Relaxed structures: P63/mmc Mg(10-10) on I-42d CuBS2(101)

8 cells of Mg(10-10) on 5 of CuBS2(101), with [0001] along [10-1]; the film is strained by −1.0% and −1.7% in the plane and +0.9% along its normal. The learned potential PET-MAD placed the film on the substrate, for up to three pairs of terminations. DFT then relaxed up to 6 Å on each side of the interface, with the rest of the substrate held and the rest of the film rigid, and the same atoms of each slab alone.

The strained slab of P63/mmc Mg(10-10) alone (Mg80), relaxed in r2SCAN+rVV10:
80
Lattice="0 10.2938 0 -12.4358 5.1469 0 0 0 25.6" pbc="T T F"
Mg -0.23 0.648 6.83
Mg -9.556 5.795 6.83
Mg -6.447 5.796 6.83
Mg -3.338 5.795 6.83
Mg -0.23 5.795 6.83
Mg -9.556 10.942 6.83
Mg -6.447 10.942 6.831
Mg -3.338 10.943 6.83
Mg -4.893 3.223 7.635
Mg -1.784 3.222 7.634
Mg -11.111 8.369 7.633
Mg -8.002 8.369 7.633
Mg -4.893 8.37 7.634
Mg -1.784 8.369 7.633
Mg -11.111 13.516 7.633
Mg -8.002 13.516 7.634
Mg -11.111 5.799 9.565
Mg -8.002 5.798 9.565
Mg -4.893 5.798 9.566
Mg -1.783 5.799 9.565
Mg -11.11 10.945 9.565
Mg -8.002 10.945 9.565
Mg -4.892 10.946 9.565
Mg -1.784 10.945 9.565
Mg -6.447 3.225 10.459
Mg -3.338 3.226 10.46
Mg -0.229 3.226 10.46
Mg -9.556 8.373 10.46
Mg -6.447 8.373 10.459
Mg -3.338 8.372 10.459
Mg -0.229 8.373 10.46
Mg -9.556 13.519 10.46
Mg -0.229 0.653 12.332
Mg -9.555 5.8 12.332
Mg -6.447 5.8 12.332
Mg -3.337 5.8 12.332
Mg -0.229 5.8 12.332
Mg -9.555 10.946 12.332
Mg -6.447 10.946 12.332
Mg -3.337 10.946 12.332
Mg -4.892 3.226 13.264
Mg -1.783 3.226 13.264
Mg -11.11 8.373 13.264
Mg -8.001 8.373 13.264
Mg -4.892 8.373 13.264
Mg -1.783 8.373 13.264
Mg -11.11 13.52 13.264
Mg -8.001 13.52 13.264
Mg -11.112 5.8 15.104
Mg -8.004 5.8 15.104
Mg -4.894 5.8 15.104
Mg -1.786 5.8 15.104
Mg -11.112 10.947 15.104
Mg -8.004 10.947 15.104
Mg -4.894 10.947 15.104
Mg -1.786 10.947 15.104
Mg -6.45 3.225 15.996
Mg -3.341 3.225 15.996
Mg -0.232 3.225 15.996
Mg -9.559 8.372 15.996
Mg -6.45 8.372 15.996
Mg -3.341 8.372 15.996
Mg -0.232 8.372 15.996
Mg -9.559 13.519 15.996
Mg -0.234 0.651 17.898
Mg -9.561 5.798 17.898
Mg -6.452 5.798 17.898
Mg -3.343 5.798 17.898
Mg -0.234 5.798 17.898
Mg -9.561 10.945 17.898
Mg -6.452 10.945 17.898
Mg -3.343 10.945 17.898
Mg -4.897 3.224 18.713
Mg -1.788 3.224 18.713
Mg -11.115 8.371 18.713
Mg -8.006 8.371 18.713
Mg -4.897 8.371 18.713
Mg -1.788 8.371 18.713
Mg -11.115 13.518 18.713
Mg -8.006 13.518 18.713

The interface (B50Cu50Mg80S100), relaxed in r2SCAN+rVV10:
280
Lattice="0 10.2938 0 -12.4358 5.1469 0 0 0 48" pbc="T T F"
S -10.596 5.088 7.103
S -5.622 5.088 7.103
S -0.648 5.088 7.103
S -8.109 10.235 7.103
S -3.135 10.235 7.103
Cu -7.375 3.954 7.253
Cu -2.4 3.954 7.253
Cu -9.862 9.101 7.253
Cu -4.887 9.101 7.253
Cu -12.349 14.247 7.253
Cu -12.195 6.356 8.075
Cu -7.221 6.356 8.075
Cu -2.246 6.356 8.075
Cu -9.708 11.503 8.075
Cu -4.734 11.503 8.075
S -3.783 3.138 8.623
S -11.245 8.284 8.623
S -6.271 8.284 8.623
S -1.296 8.284 8.623
S -8.758 13.431 8.623
B -9.994 4.648 8.869
B -5.02 4.648 8.869
B -0.045 4.648 8.869
B -7.507 9.795 8.869
B -2.533 9.795 8.869
S -1.505 1.075 9.44
S -8.966 6.222 9.44
S -3.992 6.222 9.44
S -11.454 11.369 9.44
S -6.479 11.369 9.44
B -2.477 2.661 10.001
B -9.938 7.808 10.001
B -4.964 7.808 10.001
B -12.426 12.955 10.001
B -7.451 12.955 10.001
S -6.227 4.126 10.311
S -1.253 4.126 10.311
S -8.715 9.273 10.311
S -3.74 9.273 10.311
S -11.202 14.42 10.311
Cu -0.012 0.695 11.083
Cu -7.474 5.842 11.083
Cu -2.5 5.842 11.083
Cu -9.961 10.989 11.083
Cu -4.987 10.989 11.083
S -3.46 2.265 11.627
S -10.921 7.412 11.627
S -5.947 7.412 11.627
S -0.973 7.412 11.627
S -8.434 12.559 11.627
Cu -4.974 3.853 12.171
Cu 0 3.853 12.171
Cu -7.462 9 12.171
Cu -2.487 9 12.171
Cu -9.949 14.147 12.171
S -8.705 5.567 12.945
S -3.731 5.567 12.945
S -11.192 10.714 12.945
S -6.218 10.714 12.945
S -1.244 10.714 12.945
B -2.487 1.881 13.259
B -9.949 7.027 13.259
B -4.974 7.027 13.259
B 0 7.028 13.259
B -7.462 12.174 13.259
S -6.481 3.468 13.804
S -1.506 3.468 13.804
S -8.968 8.615 13.804
S -3.994 8.615 13.804
S -11.455 13.762 13.804
B -7.462 5.055 14.348
B -2.487 5.055 14.348
B -9.949 10.202 14.348
B -4.974 10.202 14.348
B 0 10.202 14.348
S -11.192 6.515 14.662
S -6.218 6.515 14.662
S -1.244 6.515 14.662
S -8.705 11.662 14.662
S -3.731 11.662 14.662
Cu -4.974 3.083 15.437
Cu 0 3.083 15.437
Cu -7.462 8.229 15.437
Cu -2.487 8.229 15.437
Cu -9.949 13.376 15.437
S -8.442 4.67 15.981
S -3.468 4.67 15.981
S -10.929 9.817 15.981
S -5.955 9.817 15.981
S -0.981 9.817 15.981
Cu -2.487 1.11 16.526
Cu -9.949 6.257 16.526
Cu -4.974 6.257 16.526
Cu 0 6.257 16.526
Cu -7.462 11.404 16.526
S -6.218 2.824 17.3
S -1.244 2.824 17.3
S -8.705 7.971 17.3
S -3.731 7.971 17.3
S -11.192 13.118 17.3
B -7.462 4.284 17.614
B -2.487 4.284 17.614
B -9.949 9.431 17.614
B -4.974 9.431 17.614
B 0 9.431 17.614
S -11.455 5.872 18.159
S -6.481 5.872 18.159
S -1.506 5.872 18.159
S -8.968 11.018 18.159
S -3.994 11.018 18.159
B -4.974 2.312 18.703
B 0 2.312 18.703
B -7.462 7.459 18.703
B -2.487 7.459 18.703
B -9.949 12.606 18.703
S -8.705 3.772 19.017
S -3.731 3.772 19.017
S -11.192 8.919 19.017
S -6.218 8.919 19.017
S -1.244 8.919 19.017
Cu -9.949 5.486 19.792
Cu -4.974 5.486 19.792
Cu 0 5.486 19.792
Cu -7.462 10.633 19.792
Cu -2.487 10.633 19.792
S -0.981 1.927 20.336
S -8.442 7.074 20.336
S -3.468 7.074 20.336
S -10.929 12.22 20.336
S -5.955 12.22 20.336
Cu -7.462 3.514 20.881
Cu -2.487 3.514 20.881
Cu -9.949 8.661 20.881
Cu -4.974 8.661 20.881
Cu 0 8.661 20.881
S -11.192 5.228 21.655
S -6.218 5.228 21.655
S -1.244 5.228 21.655
S -8.705 10.375 21.655
S -3.731 10.375 21.655
B 0 1.541 21.969
B -7.462 6.688 21.969
B -2.487 6.688 21.969
B -9.949 11.835 21.969
B -4.974 11.835 21.969
S -3.994 3.128 22.514
S -11.455 8.275 22.514
S -6.481 8.275 22.514
S -1.506 8.275 22.514
S -8.968 13.422 22.514
B -9.948 4.717 23.052
B -4.972 4.72 23.055
B -0.005 4.715 23.057
B -7.458 9.865 23.052
B -2.492 9.861 23.058
S -1.245 1.024 23.381
S -8.703 6.176 23.375
S -3.727 6.175 23.387
S -11.197 11.322 23.374
S -6.21 11.318 23.383
Cu -2.485 2.74 24.143
Cu -9.928 7.901 24.124
Cu -12.425 13.044 24.135
Cu -7.437 13.041 24.121
Cu -4.976 7.888 24.151
S -5.954 4.341 24.681
S -0.989 4.333 24.692
S -8.437 9.491 24.679
S -3.471 9.479 24.693
S -10.925 14.634 24.681
Cu -7.465 5.925 25.239
Cu -9.968 11.054 25.235
Cu -0.028 0.75 25.256
Cu -2.503 5.916 25.274
Cu -4.98 11.071 25.265
S -11.198 7.615 25.948
S -8.701 12.768 25.949
S -3.728 2.502 26.004
S -6.229 7.643 26.009
S -1.233 7.634 25.986
B -4.969 3.954 26.304
B -12.405 9.065 26.282
B -7.457 9.096 26.299
B -2.464 9.08 26.302
B -9.906 14.218 26.266
S -8.977 5.543 26.889
S -4.023 5.541 26.91
S -11.47 10.672 26.872
S -6.505 10.695 26.918
S -1.525 10.671 26.898
B -0.069 7.143 27.442
B -10.048 7.166 27.41
B -7.585 12.327 27.44
B -2.59 1.975 27.476
B -5.083 7.159 27.479
S -8.793 8.614 27.648
S -1.188 3.345 27.734
S -6.267 3.436 27.673
S -3.717 8.542 27.711
S -11.155 13.676 27.673
Mg -4.311 10.725 28.903
Mg -7.395 5.352 28.994
Mg -1.196 5.544 29.076
Mg -10.54 5.449 29.174
Mg -10.438 10.366 29.155
Mg -7.402 10.552 29.298
Mg -4.286 5.409 29.382
Mg -1.167 10.475 29.365
Mg -8.948 12.955 29.819
Mg -12.055 7.9 29.928
Mg -5.88 7.804 29.964
Mg -2.808 2.698 30.052
Mg -2.752 8 30.123
Mg -12.109 12.986 30.095
Mg -5.82 2.834 30.19
Mg -8.916 7.863 30.162
Mg -8.886 5.203 31.743
Mg -2.664 5.309 31.842
Mg -12.024 10.384 31.812
Mg -5.757 10.418 31.755
Mg -12.007 5.296 31.883
Mg -5.85 5.3 31.937
Mg -8.934 10.438 31.893
Mg -2.737 10.444 31.918
Mg -1.156 2.7 32.786
Mg -10.471 7.837 32.831
Mg -7.372 7.847 32.846
Mg -4.284 7.843 32.82
Mg -10.481 12.978 32.793
Mg -7.382 12.97 32.824
Mg -4.259 2.723 32.873
Mg -1.148 7.862 32.856
Mg -10.479 5.264 34.688
Mg -7.371 5.264 34.688
Mg -4.261 5.264 34.688
Mg -1.153 5.264 34.688
Mg -10.479 10.411 34.688
Mg -7.371 10.411 34.688
Mg -4.261 10.411 34.688
Mg -1.153 10.411 34.688
Mg -5.816 2.69 35.62
Mg -2.707 2.69 35.62
Mg -12.034 7.837 35.62
Mg -8.925 7.837 35.62
Mg -5.816 7.837 35.62
Mg -2.707 7.837 35.62
Mg -12.034 12.984 35.62
Mg -8.925 12.984 35.62
Mg -12.037 5.264 37.46
Mg -8.928 5.264 37.46
Mg -5.819 5.264 37.46
Mg -2.71 5.264 37.46
Mg -12.037 10.411 37.46
Mg -8.928 10.411 37.46
Mg -5.819 10.411 37.46
Mg -2.71 10.411 37.46
Mg -4.265 2.689 38.352
Mg -1.156 2.689 38.352
Mg -10.483 7.836 38.352
Mg -7.374 7.836 38.352
Mg -4.265 7.836 38.352
Mg -1.156 7.836 38.352
Mg -10.483 12.983 38.352
Mg -7.374 12.983 38.352
Mg -10.485 5.262 40.254
Mg -7.376 5.262 40.254
Mg -4.267 5.262 40.254
Mg -1.158 5.262 40.254
Mg -10.485 10.409 40.254
Mg -7.376 10.409 40.254
Mg -4.267 10.409 40.254
Mg -1.158 10.409 40.254
Mg -5.821 2.689 41.069
Mg -2.712 2.689 41.069
Mg -12.039 7.836 41.069
Mg -8.93 7.836 41.069
Mg -5.821 7.836 41.069
Mg -2.712 7.836 41.069
Mg -12.039 12.983 41.069
Mg -8.93 12.983 41.069
